Relaxed structures: AlSb/In0.875Al0.125As on AlSb(001)

Each layer is strained to the substrate's lattice, and an alloy is one quasirandom cell.

A superlattice of the two layers (Al27As24In21Sb24), relaxed in r2SCAN:
96
Lattice="8.7186 0 0 0 8.7186 0 0 0 36.1287" pbc="T T T"
Al 0.005 0.004 0.748
Al 4.354 0.004 0.791
Al 0.005 4.356 0.781
Al 4.354 4.356 0.803
Sb 2.168 0.002 2.309
Sb 6.55 0.003 2.299
Sb 2.174 4.358 2.326
Sb 6.545 4.357 2.316
Al 6.543 2.177 3.847
Al 6.543 6.543 3.842
Al 2.175 2.177 3.853
Al 2.175 6.543 3.85
Sb 4.36 2.178 5.386
Sb 8.717 2.179 5.394
Sb 4.361 6.542 5.384
Sb 8.716 6.54 5.391
Al 4.36 0 6.928
Al 8.717 0 6.93
Al 4.36 4.36 6.926
Al 8.718 4.36 6.929
Sb 2.179 0 8.466
Sb 6.539 0 8.468
Sb 2.179 4.36 8.469
Sb 6.539 4.36 8.471
Al 2.177 2.177 10.008
Al 6.541 2.177 10.009
Al 2.177 6.542 10.008
Al 6.541 6.542 10.009
Sb 4.359 2.177 11.542
Sb 4.359 6.542 11.541
Sb 0 2.171 11.555
Sb 0 6.548 11.555
Al -0.001 -0.001 13.116
Al 4.359 0 13.084
Al -0.001 4.36 13.081
Al 4.359 4.36 13.072
Sb 2.199 -0.001 14.645
Sb 2.183 4.36 14.609
Sb 6.535 4.361 14.611
Sb 6.519 8.718 14.647
Al 2.204 2.196 16.168
Al 6.514 2.196 16.17
Al 2.204 6.523 16.17
Al 6.514 6.523 16.175
Sb 0.001 2.178 17.641
Sb 0.002 6.541 17.649
Sb 4.358 2.276 17.735
Sb 4.356 6.442 17.742
In 0.001 0.005 19.378
In 4.358 0.005 19.368
In 0 4.355 19.372
Al 4.356 4.354 19.399
As 2.274 4.347 20.791
As 6.442 4.354 20.776
As 2.182 0.014 20.873
As 6.536 0.006 20.86
In 6.523 2.199 22.335
In 2.196 6.522 22.319
In 6.522 6.521 22.315
In 2.198 2.199 22.367
As 8.7 2.189 23.844
As 4.361 6.54 23.825
As 8.715 6.529 23.796
As 4.38 2.18 23.874
In 4.385 4.381 25.338
In 8.692 4.38 25.329
In 4.383 8.697 25.345
In 8.692 8.696 25.337
As 2.187 0 26.808
As 2.178 4.36 26.778
As 6.54 4.463 26.875
As 6.528 8.614 26.903
In 2.203 2.197 28.282
In 6.52 2.195 28.281
In 2.201 6.522 28.281
Al 6.523 6.52 28.281
As 8.616 6.538 29.633
As 0.001 2.177 29.729
As 4.465 6.437 29.72
As 4.363 2.278 29.815
Al 4.382 4.38 31.16
In 8.7 4.384 31.167
In 4.38 8.693 31.167
In 8.698 8.691 31.171
As 2.286 4.383 32.533
As 6.433 4.364 32.58
As 2.182 8.7 32.633
As 6.537 8.715 32.681
In 2.203 2.207 34.074
In 6.518 2.207 34.121
In 2.203 6.514 34.113
In 6.517 6.513 34.132
As 0.013 2.2 35.601
As 4.347 2.185 35.649
As 0.005 6.519 35.618
As 4.354 6.535 35.668
